Relaxed point defects in TiO (C2/m)

Each is one defect in a periodic cell, named by the atoms that it adds and removes. Nearby atoms may have rearranged, and its site needn't be the most stable one. Unless it was free, the lattice is the bulk crystal's, which may come from another functional.

One interstitial He atom (HeO10Ti10), relaxed in r2SCAN with the lattice free:
21
Lattice="-4.6644 2.0718 0.0107 1.7731 -0.0011 -5.6053 -7.555 -4.1434 -5.5854" pbc="T T T"
Ti -7.556 -2.186 -10.163
Ti -5.002 -2.185 -9.332
O -9.407 -2.179 -9.202
Ti -6.641 -0.106 -8.367
O -3.888 -2.179 -7.547
Ti -8.283 -2.186 -7.405
Ti -3.615 -0.098 -7.415
Ti -5.737 -2.187 -6.573
Ti -1.064 -0.097 -6.582
O -10.222 -2.177 -6.519
O -5.538 -0.105 -6.534
O -7.532 -2.269 -5.565
He -7.528 -0.105 -5.564
O -2.86 -0.014 -5.575
O -4.853 -2.177 -4.606
Ti -4.656 -0.095 -4.567
O -0.169 -0.105 -4.621
Ti -2.108 -0.097 -3.735
O -6.504 -0.103 -3.594
Ti -3.75 1.967 -2.772
O -0.985 -0.104 -1.938
